Relaxed structures: P21 HfZrO4(001) [ferroelectric hafnia (100)] on I41/a BaWO4(101)

3 cells of HfZrO4(001) on 2 of BaWO4(101), with [1-10] along [11-1]; the film is strained by +4.7% and −3.6% in the plane and +0.2% along its normal. The learned potential PET-MAD placed the film on the substrate, for up to three pairs of terminations. DFT then relaxed up to 6 Å on each side of the interface, with the rest of the substrate held and the rest of the film rigid, and the same atoms of each slab alone.

The interface (16 Ba, 24 Hf, 160 O, 16 W and 24 Zr atoms), relaxed in r2SCAN+rVV10:
240
Lattice="-2.8045 6.8779 0 -8.4136 -6.8779 0 0 0 56" pbc="T T F"
O -6.673 -0.281 7.148
O -1.065 -0.281 7.148
Ba -8.337 1.78 7.262
Ba -2.728 1.78 7.262
O -4.987 -2.6 7.483
O -2.182 4.278 7.483
O -7.749 -3.771 8.043
O -4.944 3.107 8.043
W -5.565 -1.112 8.251
W -2.76 5.766 8.251
O -9.776 -0.011 8.518
O -4.167 -0.011 8.518
O -6.947 1.68 9.455
O -1.338 1.68 9.455
W -8.416 -4.022 9.657
W -5.611 2.856 9.657
O -6.338 -1.468 9.832
O -3.533 5.41 9.832
O -9.113 -2.562 10.41
O -3.504 -2.562 10.41
O -7.107 -4.632 10.707
O -4.302 2.246 10.707
Ba -8.409 -0.021 10.926
Ba -2.8 -0.021 10.926
Ba -5.609 -2.851 12.21
Ba -2.804 4.027 12.21
O -6.904 1.781 12.428
O -1.295 1.781 12.428
O -10.501 -0.281 12.716
O -4.892 -0.281 12.716
O -7.697 -1.322 13.18
O -2.088 -1.322 13.18
W -8.414 -5.718 13.491
W -5.609 1.16 13.491
O -7.118 -4.513 13.737
O -4.314 2.365 13.737
O -9.709 -2.912 14.524
O -4.1 -2.912 14.524
W -8.414 -1.707 14.771
W -2.804 -1.707 14.771
O -6.326 0.775 15.081
O -0.717 0.775 15.081
O -9.13 -0.266 15.546
O -3.521 -0.266 15.546
O -7.118 -2.328 15.833
O -4.314 4.55 15.833
Ba -5.609 -4.574 16.051
Ba -2.804 2.304 16.051
Ba -5.609 -0.564 17.332
Ba -2.804 6.314 17.332
O -9.709 -2.81 17.55
O -4.1 -2.81 17.55
O -7.697 -4.872 17.837
O -4.892 2.006 17.837
O -7.697 0.965 18.302
O -2.088 0.965 18.302
W -8.414 -3.431 18.612
W -5.609 3.447 18.612
O -7.118 -2.225 18.859
O -4.314 4.652 18.859
O -9.709 -0.625 19.646
O -4.1 -0.625 19.646
W -8.414 0.58 19.893
W -2.804 0.58 19.893
O -9.13 -3.816 20.203
O -6.326 3.062 20.203
O -6.326 -4.857 20.668
O -3.521 2.021 20.668
O -7.118 -0.041 20.955
O -1.509 -0.041 20.955
Ba -5.609 -2.287 21.173
Ba -2.804 4.591 21.173
Ba -8.404 -5.124 22.427
Ba -5.626 1.731 22.498
O -9.696 -0.517 22.662
O -4.247 -0.596 22.818
O -7.626 -2.571 22.93
O -4.976 4.279 22.945
O -2.011 3.239 23.427
W -8.41 -1.163 23.727
W -2.826 -1.15 23.762
O -1.537 0.08 23.823
O -7.175 0.098 24.022
O -7.374 2.981 24.237
O -7.105 -5.045 24.832
O -4.081 1.705 24.775
W -2.747 2.887 25.029
O -9.176 -1.508 25.272
O -3.362 -1.379 25.431
W -5.824 -4.004 25.473
O -6.451 -2.39 25.729
O -3.474 4.342 25.7
Ba -0.112 -0.064 26.024
Ba -5.523 -0.003 26.056
O -1.565 2.196 26.158
O -8.092 2.179 27.099
O -8.1 -2.936 28.283
O -1.583 -0.548 28.33
O -5.963 1.335 28.335
O -4.972 -1.496 28.391
O -9.742 0.442 28.419
O -3.107 2.979 28.491
Zr -7.909 1.263 29.008
Zr -9.739 -3.414 29.246
Zr -3.224 -1.096 29.303
Zr -6.575 -2.246 29.39
Zr -4.653 2.288 29.496
Zr -0.029 -0.016 29.581
O -7.626 -0.563 29.976
O -5.747 3.953 30.018
O -1.019 1.702 30.148
O -5.785 -4.066 30.21
O -3.915 0.513 30.412
O -2.085 5.059 30.389
O -8.126 -2.921 30.9
O -1.654 -0.687 30.947
O -6.303 1.644 30.912
O -5.267 -1.692 31.173
O -9.97 0.594 31.248
O -3.413 2.864 31.268
Hf -8.849 -1.175 31.748
Hf -7.011 3.382 31.742
Hf -2.327 1.082 31.822
Hf -7.468 -4.476 32.122
Hf -5.573 0.109 32.104
Hf -3.686 4.658 32.144
O -2.889 -2.348 32.708
O -7.546 -0.047 32.714
O -1.016 2.266 32.743
O -5.728 -3.816 33.077
O -10.377 -1.51 33.117
O -3.857 0.78 33.145
O -8.061 -2.671 33.442
O -1.526 -0.368 33.444
O -6.2 1.913 33.447
O -7.137 -5.692 33.886
O -5.267 -1.107 33.886
O -3.397 3.478 33.886
Zr -9.758 -3.352 34.458
Zr -3.214 -1.06 34.458
Zr -7.888 1.233 34.458
Zr -6.519 -2.382 34.802
Zr -4.65 2.203 34.802
Zr -2.78 6.789 34.802
O -7.821 -0.616 35.325
O -1.277 1.677 35.325
O -5.951 3.969 35.325
O -5.875 -4.165 35.834
O -4.006 0.421 35.834
O -2.136 5.006 35.834
O -8.213 -3.02 36.052
O -1.669 -0.728 36.052
O -6.344 1.565 36.052
O -5.466 -1.758 36.548
O -10.14 0.535 36.548
O -3.596 2.827 36.548
Hf -8.867 -1.242 37.058
Hf -2.323 1.051 37.058
Hf -6.997 3.343 37.058
Hf -7.427 -4.493 37.405
Hf -5.557 0.093 37.405
Hf -3.688 4.678 37.405
O -2.915 -2.289 37.968
O -7.59 0.003 37.968
O -1.046 2.296 37.968
O -5.72 -3.799 38.455
O -10.394 -1.506 38.455
O -3.85 0.786 38.455
O -8.058 -2.656 38.638
O -1.514 -0.363 38.638
O -6.188 1.929 38.638
O -7.136 -5.691 39.143
O -5.266 -1.106 39.143
O -3.397 3.479 39.143
Zr -9.757 -3.351 39.714
Zr -3.213 -1.059 39.714
Zr -7.888 1.234 39.714
Zr -6.519 -2.381 40.059
Zr -4.649 2.204 40.059
Zr -2.78 6.79 40.059
O -7.821 -0.615 40.582
O -1.277 1.678 40.582
O -5.951 3.97 40.582
O -5.875 -4.164 41.091
O -4.005 0.422 41.091
O -2.136 5.007 41.091
O -8.213 -3.019 41.309
O -1.669 -0.727 41.309
O -6.343 1.566 41.309
O -5.466 -1.757 41.805
O -10.14 0.536 41.805
O -3.596 2.828 41.805
Hf -8.867 -1.241 42.315
Hf -2.323 1.052 42.315
Hf -6.997 3.344 42.315
Hf -7.427 -4.492 42.662
Hf -5.557 0.094 42.662
Hf -3.687 4.679 42.662
O -2.915 -2.288 43.224
O -7.589 0.004 43.224
O -1.045 2.297 43.224
O -5.734 -3.796 43.663
O -10.408 -1.504 43.663
O -3.864 0.789 43.663
O -8.075 -2.668 43.986
O -1.531 -0.375 43.986
O -6.205 1.917 43.986
O -7.08 -5.748 44.372
O -5.211 -1.163 44.372
O -3.341 3.422 44.372
Zr -9.786 -3.365 45.025
Zr -3.242 -1.073 45.025
Zr -7.916 1.22 45.025
Zr -6.514 -2.349 45.306
Zr -11.188 -0.056 45.306
Zr -4.644 2.236 45.306
O -7.54 -0.569 45.923
O -0.996 1.723 45.923
O -5.671 4.016 45.923
O -5.799 -4.067 46.207
O -10.473 -1.774 46.207
O -3.929 0.519 46.207
O -8.134 -2.911 46.812
O -1.59 -0.618 46.812
O -6.264 1.674 46.812
O -5.104 -1.737 46.998
O -9.778 0.556 46.998
O -3.234 2.848 46.998
Hf -8.866 -1.138 47.689
Hf -2.322 1.155 47.689
Hf -6.996 3.447 47.689
Hf -7.392 -4.55 47.814
Hf -5.523 0.036 47.814
Hf -3.653 4.621 47.814
O -9.113 -5.108 48.664
O -7.244 -0.523 48.664
O -5.374 4.062 48.664
O -5.77 -4.027 48.802
O -10.444 -1.734 48.802
O -3.9 0.558 48.802

The strained slab of P21 HfZrO4(001) [ferroelectric hafnia (100)] alone (24 Hf, 96 O and 24 Zr atoms), relaxed in r2SCAN+rVV10:
144
Lattice="-2.8045 6.8779 0 -8.4136 -6.8779 0 0 0 33.6" pbc="T T F"
O -8.196 -2.868 6.564
O -1.652 -0.575 6.564
O -6.327 1.718 6.564
O -4.994 -1.614 6.68
O -9.668 0.678 6.68
O -3.124 2.971 6.68
Zr -9.821 -3.37 7.569
Zr -3.277 -1.077 7.57
Zr -7.952 1.215 7.569
Zr -6.606 -2.256 7.656
Zr -0.062 0.037 7.656
Zr -4.736 2.329 7.656
O -7.542 -0.581 8.359
O -0.998 1.712 8.359
O -5.672 4.005 8.359
O -5.837 -3.991 8.587
O -10.511 -1.698 8.587
O -3.967 0.595 8.587
O -8.197 -2.904 9.174
O -1.653 -0.611 9.175
O -6.327 1.681 9.175
O -5.196 -1.642 9.432
O -9.87 0.65 9.431
O -3.326 2.943 9.431
Hf -8.876 -1.152 10.035
Hf -2.332 1.141 10.035
Hf -7.006 3.433 10.035
Hf -7.456 -4.456 10.355
Hf -5.586 0.129 10.355
Hf -3.717 4.715 10.356
O -2.88 -2.306 10.982
O -7.554 -0.013 10.982
O -1.01 2.279 10.982
O -5.742 -3.763 11.354
O -10.416 -1.47 11.354
O -3.872 0.822 11.354
O -8.084 -2.621 11.691
O -1.54 -0.328 11.692
O -6.215 1.965 11.692
O -7.148 -5.656 12.13
O -5.279 -1.071 12.13
O -3.409 3.515 12.13
Zr -9.77 -3.316 12.702
Zr -3.226 -1.023 12.702
Zr -7.9 1.269 12.702
Zr -6.531 -2.345 13.047
Zr -4.662 2.24 13.047
Zr -2.792 6.825 13.047
O -7.833 -0.58 13.569
O -1.289 1.713 13.569
O -5.963 4.006 13.569
O -5.887 -4.128 14.079
O -4.018 0.457 14.079
O -2.148 5.042 14.079
O -8.225 -2.984 14.296
O -1.681 -0.691 14.296
O -6.356 1.601 14.296
O -5.478 -1.722 14.793
O -10.152 0.571 14.793
O -3.608 2.864 14.793
Hf -8.879 -1.206 15.302
Hf -2.335 1.087 15.302
Hf -7.009 3.38 15.302
Hf -7.439 -4.456 15.649
Hf -5.569 0.129 15.649
Hf -3.699 4.714 15.649
O -2.927 -2.253 16.212
O -7.601 0.04 16.212
O -1.057 2.332 16.212
O -5.731 -3.762 16.7
O -10.406 -1.47 16.7
O -3.862 0.823 16.7
O -8.069 -2.62 16.883
O -1.526 -0.327 16.883
O -6.2 1.966 16.883
O -7.148 -5.655 17.387
O -5.278 -1.07 17.387
O -3.409 3.516 17.387
Zr -9.769 -3.315 17.959
Zr -3.225 -1.022 17.959
Zr -7.899 1.27 17.959
Zr -6.531 -2.345 18.304
Zr -4.661 2.241 18.304
Zr -2.791 6.826 18.304
O -7.832 -0.579 18.826
O -1.288 1.714 18.826
O -5.963 4.007 18.826
O -5.887 -4.127 19.336
O -4.017 0.458 19.336
O -2.147 5.043 19.336
O -8.225 -2.983 19.553
O -1.681 -0.69 19.553
O -6.355 1.603 19.553
O -5.477 -1.72 20.049
O -10.152 0.572 20.049
O -3.608 2.865 20.049
Hf -8.879 -1.205 20.559
Hf -2.335 1.088 20.559
Hf -7.009 3.381 20.559
Hf -7.438 -4.455 20.906
Hf -5.569 0.13 20.906
Hf -3.699 4.715 20.906
O -2.927 -2.252 21.469
O -7.601 0.041 21.469
O -1.057 2.333 21.469
O -5.746 -3.76 21.907
O -10.42 -1.467 21.907
O -3.876 0.826 21.907
O -8.086 -2.631 22.23
O -1.542 -0.339 22.23
O -6.217 1.954 22.23
O -7.092 -5.712 22.616
O -5.222 -1.127 22.616
O -3.353 3.459 22.616
Zr -9.797 -3.329 23.269
Zr -3.253 -1.036 23.269
Zr -7.928 1.256 23.269
Zr -6.526 -2.313 23.55
Zr -11.2 -0.02 23.55
Zr -4.656 2.273 23.55
O -7.552 -0.533 24.168
O -1.008 1.76 24.168
O -5.682 4.052 24.168
O -5.81 -4.03 24.452
O -10.485 -1.737 24.452
O -3.941 0.555 24.452
O -8.145 -2.874 25.056
O -1.601 -0.582 25.056
O -6.276 1.711 25.056
O -5.115 -1.7 25.242
O -9.79 0.592 25.242
O -3.246 2.885 25.242
Hf -4.204 -3.394 25.933
Hf -8.878 -1.102 25.933
Hf -2.334 1.191 25.933
Hf -7.404 -4.513 26.058
Hf -5.535 0.072 26.058
Hf -3.665 4.657 26.058
O -9.125 -5.072 26.908
O -7.255 -0.486 26.908
O -5.386 4.099 26.908
O -5.782 -3.99 27.046
O -10.456 -1.698 27.046
O -3.912 0.595 27.046

The interface (16 Ba, 24 Hf, 160 O, 16 W and 24 Zr atoms), relaxed in r2SCAN+rVV10:
240
Lattice="-2.8045 6.8779 0 -8.4136 -6.8779 0 0 0 56" pbc="T T F"
O -6.673 -0.281 7.321
O -1.065 -0.281 7.321
Ba -8.337 1.78 7.436
Ba -2.728 1.78 7.436
O -4.987 -2.6 7.657
O -2.182 4.278 7.657
O -7.749 -3.771 8.217
O -4.944 3.107 8.217
W -5.565 -1.112 8.425
W -2.76 5.766 8.425
O -9.776 -0.011 8.691
O -4.167 -0.011 8.691
O -6.947 1.68 9.628
O -1.338 1.68 9.628
W -8.416 -4.022 9.83
W -5.611 2.856 9.83
O -6.338 -1.468 10.006
O -3.533 5.41 10.006
O -9.113 -2.562 10.583
O -3.504 -2.562 10.583
O -7.107 -4.632 10.881
O -4.302 2.246 10.881
Ba -8.409 -0.021 11.1
Ba -2.8 -0.021 11.1
Ba -5.609 -2.851 12.384
Ba -2.804 4.027 12.384
O -6.904 1.781 12.602
O -1.295 1.781 12.602
O -10.501 -0.281 12.889
O -4.892 -0.281 12.889
O -7.697 -1.322 13.354
O -2.088 -1.322 13.354
W -8.414 -5.718 13.664
W -5.609 1.16 13.664
O -7.118 -4.513 13.911
O -4.314 2.365 13.911
O -9.709 -2.912 14.698
O -4.1 -2.912 14.698
W -8.414 -1.707 14.944
W -2.804 -1.707 14.944
O -6.326 0.775 15.255
O -0.717 0.775 15.255
O -9.13 -0.266 15.72
O -3.521 -0.266 15.72
O -7.118 -2.328 16.007
O -4.314 4.55 16.007
Ba -5.609 -4.574 16.225
Ba -2.804 2.304 16.225
Ba -5.609 -0.564 17.505
Ba -2.804 6.314 17.505
O -9.709 -2.81 17.723
O -4.1 -2.81 17.723
O -7.697 -4.872 18.011
O -4.892 2.006 18.011
O -7.697 0.965 18.476
O -2.088 0.965 18.476
W -8.414 -3.431 18.786
W -5.609 3.447 18.786
O -7.118 -2.225 19.032
O -4.314 4.652 19.032
O -9.709 -0.625 19.819
O -4.1 -0.625 19.819
W -8.414 0.58 20.066
W -2.804 0.58 20.066
O -9.13 -3.816 20.376
O -6.326 3.062 20.376
O -6.326 -4.857 20.841
O -3.521 2.021 20.841
O -7.118 -0.041 21.128
O -1.509 -0.041 21.128
Ba -5.609 -2.287 21.346
Ba -2.804 4.591 21.346
Ba -5.645 1.721 22.624
Ba -8.399 -5.14 22.734
O -4.956 4.251 22.752
O -4.295 -0.536 22.967
O -7.777 -2.634 23.153
O -4.875 -3.789 23.536
O -9.835 -0.832 23.57
W -2.815 -1.255 23.695
O -1.562 -0.02 23.866
O -7.222 0.077 24.161
W -8.284 -1.341 24.326
O -1.569 2.927 24.902
O -7.017 -5.054 24.992
W -5.717 -3.869 25.111
O -3.242 -1.749 25.313
O -4.239 2.455 25.349
O -6.394 -2.252 25.369
Ba -2.856 6.487 26.034
O -8.729 -1.466 26.081
Ba -5.273 0.011 26.053
W -2.707 2.591 26.223
O -7.409 2.525 26.427
O -2.221 0.864 26.626
O -2.443 4.166 27.226
O -8.086 -3.733 27.983
O -5.036 -2.099 28.124
O -1.685 -1.255 28.11
O -9.928 -0.013 28.147
O -3.575 2.173 28.143
O -6.17 0.905 28.18
Hf -9.005 -1.941 28.346
Hf -7.081 2.801 28.532
Hf -2.507 0.435 28.764
Hf -3.766 4.019 29.133
Hf -7.555 -5.237 29.197
Hf -5.775 -0.715 29.363
O -7.706 -1.152 29.631
O -1.12 1.323 29.747
O -5.727 3.575 29.689
O -8.42 2.101 29.796
O -1.837 4.357 29.856
O -3.843 -0.122 30.136
O -4.283 5.411 30.708
O -8.007 -3.833 30.757
O -6.247 0.777 30.806
O -9.985 0.315 30.93
O -3.428 2.621 30.896
O -5.277 -2.077 30.954
Zr -1.464 2.845 31.515
Zr -3.298 -1.801 31.566
Zr -8.056 0.543 31.588
Zr -4.771 1.557 31.944
Zr -6.711 -2.967 32.002
Zr -2.944 6.21 31.985
O -7.927 -1.298 32.449
O -6.017 3.251 32.449
O -1.378 0.996 32.45
O -5.993 -4.809 32.875
O -4.116 -0.257 32.901
O -2.243 4.368 32.859
O -8.364 -3.664 33.295
O -1.812 -1.381 33.275
O -6.487 0.914 33.305
O -5.588 -2.419 33.706
O -10.262 -0.126 33.706
O -3.718 2.166 33.706
Hf -8.989 -1.903 34.215
Hf -2.445 0.39 34.215
Hf -7.119 2.682 34.215
Hf -7.549 -5.154 34.562
Hf -5.679 -0.569 34.562
Hf -3.809 4.017 34.562
O -7.711 -0.658 35.125
O -1.167 1.635 35.125
O -5.841 3.927 35.125
O -5.841 -4.46 35.613
O -3.972 0.125 35.613
O -2.102 4.711 35.613
O -8.179 -3.317 35.796
O -1.635 -1.024 35.796
O -6.31 1.268 35.796
O -5.388 -1.767 36.3
O -10.062 0.525 36.3
O -3.518 2.818 36.3
Zr -3.335 -1.72 36.872
Zr -8.009 0.573 36.872
Zr -1.465 2.865 36.872
Zr -6.641 -3.042 37.217
Zr -4.771 1.543 37.217
Zr -2.901 6.129 37.217
O -7.942 -1.276 37.739
O -1.398 1.016 37.739
O -6.072 3.309 37.739
O -5.997 -4.825 38.249
O -4.127 -0.239 38.249
O -2.257 4.346 38.249
O -8.335 -3.68 38.466
O -1.791 -1.388 38.466
O -6.465 0.905 38.466
O -5.587 -2.418 38.963
O -10.261 -0.125 38.963
O -3.718 2.167 38.963
Hf -8.989 -1.902 39.472
Hf -2.445 0.391 39.472
Hf -7.119 2.683 39.472
Hf -7.548 -5.153 39.819
Hf -5.679 -0.568 39.819
Hf -3.809 4.018 39.819
O -7.711 -0.657 40.382
O -1.167 1.636 40.382
O -5.841 3.928 40.382
O -5.841 -4.459 40.87
O -3.971 0.126 40.87
O -2.102 4.712 40.87
O -8.179 -3.316 41.053
O -1.635 -1.024 41.053
O -6.309 1.269 41.053
O -5.388 -1.766 41.557
O -10.062 0.526 41.557
O -3.518 2.819 41.557
Zr -3.335 -1.719 42.129
Zr -8.009 0.574 42.129
Zr -1.465 2.866 42.129
Zr -6.64 -3.041 42.474
Zr -4.771 1.544 42.474
Zr -2.901 6.13 42.474
O -7.942 -1.275 42.996
O -1.398 1.017 42.996
O -6.072 3.31 42.996
O -6.011 -4.81 43.428
O -4.142 -0.225 43.428
O -2.272 4.361 43.428
O -8.31 -3.665 43.862
O -1.766 -1.372 43.862
O -6.44 0.92 43.862
O -5.523 -2.431 44.218
O -10.197 -0.139 44.218
O -3.653 2.154 44.218
Hf -9.019 -1.82 44.715
Hf -2.475 0.473 44.715
Hf -7.149 2.765 44.715
Hf -7.519 -5.199 45.139
Hf -5.649 -0.614 45.139
Hf -3.779 3.971 45.139
O -7.602 -0.909 45.763
O -1.058 1.384 45.763
O -5.732 3.677 45.763
O -3.848 -0.241 46.001
O -8.522 2.052 46.001
O -1.978 4.345 46.001
O -8.03 -3.65 46.72
O -6.16 0.935 46.72
O -4.29 5.52 46.72
O -5.252 -2.13 46.857
O -9.927 0.163 46.857
O -3.383 2.455 46.857
Zr -3.351 -1.815 47.548
Zr -8.025 0.478 47.548
Zr -1.481 2.77 47.548
Zr -6.606 -3.018 47.931
Zr -4.736 1.567 47.931
Zr -2.867 6.152 47.931
O -7.44 -1.22 48.534
O -0.896 1.072 48.534
O -5.57 3.365 48.534
O -3.939 -0.165 48.654
O -8.613 2.128 48.654
O -2.069 4.421 48.654

The strained slab of P21 HfZrO4(001) [ferroelectric hafnia (100)] alone (24 Hf, 96 O and 24 Zr atoms), relaxed in r2SCAN+rVV10:
144
Lattice="-2.8045 6.8779 0 -8.4136 -6.8779 0 0 0 34.56" pbc="T T F"
O -8.447 -3.564 7.003
O -2.607 -0.137 7
O -5.003 -2.471 7.087
O -5.463 1.242 7.234
O -3.338 3.537 7.18
O -10.712 -0.504 7.36
Hf -4.164 5.346 7.694
Hf -9.217 -1.955 7.875
Hf -3.3 1.595 7.904
Hf -6.841 2.675 7.873
Hf -7.867 -5.167 8.086
Hf -5.542 -0.88 8.051
O -8.642 1.899 8.323
O -7.585 -0.892 8.399
O -1.412 1.657 8.697
O -5.703 4.111 8.651
O -4.161 0.109 9.272
O -10.228 -2.184 9.514
O -8.028 -3.706 9.597
O -1.541 -0.993 9.601
O -6.503 1.524 9.618
O -5.317 -2.07 9.781
O -3.481 2.538 9.842
O -10.111 0.515 9.87
Zr -8.147 0.633 10.368
Zr -3.269 -1.724 10.497
Zr -1.505 2.776 10.534
Zr -6.732 -2.893 10.943
Zr -4.834 1.518 10.918
Zr -2.835 6.065 10.93
O -7.965 -1.223 11.299
O -6.011 3.357 11.432
O -1.323 0.998 11.463
O -5.986 -4.773 11.742
O -4.142 -0.276 11.894
O -2.275 4.282 11.967
O -8.325 -3.627 12.205
O -1.772 -1.377 12.157
O -6.495 0.902 12.175
O -5.589 -2.413 12.632
O -10.263 -0.121 12.632
O -3.719 2.172 12.632
Hf -8.99 -1.897 13.141
Hf -2.446 0.395 13.141
Hf -7.12 2.688 13.141
Hf -7.55 -5.148 13.488
Hf -5.68 -0.563 13.488
Hf -3.811 4.022 13.488
O -7.712 -0.652 14.051
O -1.169 1.641 14.051
O -5.843 3.933 14.051
O -5.843 -4.454 14.539
O -3.973 0.131 14.539
O -2.103 4.716 14.539
O -8.181 -3.311 14.722
O -1.637 -1.019 14.722
O -6.311 1.274 14.722
O -5.389 -1.761 15.226
O -10.064 0.531 15.226
O -3.52 2.824 15.226
Zr -3.336 -1.714 15.798
Zr -8.011 0.579 15.798
Zr -1.467 2.871 15.798
Zr -6.642 -3.036 16.143
Zr -4.772 1.549 16.143
Zr -2.902 6.134 16.143
O -7.943 -1.27 16.666
O -1.4 1.022 16.666
O -6.074 3.315 16.666
O -5.998 -4.819 17.175
O -4.128 -0.234 17.175
O -2.259 4.352 17.175
O -8.336 -3.675 17.392
O -1.792 -1.382 17.392
O -6.466 0.911 17.392
O -5.588 -2.412 17.889
O -10.263 -0.12 17.889
O -3.719 2.173 17.889
Hf -8.99 -1.896 18.398
Hf -2.446 0.396 18.398
Hf -7.12 2.689 18.398
Hf -7.549 -5.147 18.745
Hf -5.68 -0.562 18.745
Hf -3.81 4.024 18.745
O -7.712 -0.651 19.308
O -1.168 1.642 19.308
O -5.842 3.934 19.308
O -5.842 -4.453 19.796
O -3.972 0.132 19.796
O -2.103 4.717 19.796
O -8.18 -3.31 19.979
O -1.636 -1.018 19.979
O -6.31 1.275 19.979
O -5.389 -1.76 20.483
O -10.063 0.532 20.483
O -3.519 2.825 20.483
Zr -3.336 -1.713 21.055
Zr -8.01 0.58 21.055
Zr -1.466 2.872 21.055
Zr -6.641 -3.035 21.4
Zr -4.772 1.55 21.4
Zr -2.902 6.135 21.4
O -7.943 -1.269 21.923
O -1.399 1.023 21.923
O -6.073 3.316 21.923
O -6.012 -4.804 22.354
O -4.143 -0.219 22.354
O -2.273 4.366 22.354
O -8.311 -3.659 22.788
O -1.767 -1.367 22.788
O -6.442 0.926 22.788
O -5.524 -2.426 23.145
O -10.198 -0.133 23.145
O -3.655 2.16 23.145
Hf -9.02 -1.814 23.641
Hf -2.476 0.478 23.641
Hf -7.15 2.771 23.641
Hf -7.52 -5.194 24.065
Hf -5.65 -0.608 24.065
Hf -3.78 3.977 24.065
O -7.603 -0.903 24.69
O -1.059 1.39 24.69
O -5.733 3.683 24.69
O -3.849 -0.235 24.927
O -8.523 2.058 24.927
O -1.98 4.35 24.927
O -8.031 -3.644 25.646
O -6.161 0.941 25.646
O -4.292 5.526 25.646
O -5.254 -2.124 25.783
O -9.928 0.169 25.783
O -3.384 2.461 25.783
Zr -3.352 -1.809 26.474
Zr -8.027 0.483 26.474
Zr -1.483 2.776 26.474
Zr -6.607 -3.013 26.857
Zr -4.737 1.573 26.857
Zr -2.868 6.158 26.857
O -7.441 -1.215 27.46
O -0.897 1.078 27.46
O -5.572 3.37 27.46
O -5.81 -4.744 27.581
O -3.94 -0.159 27.581
O -2.071 4.426 27.581
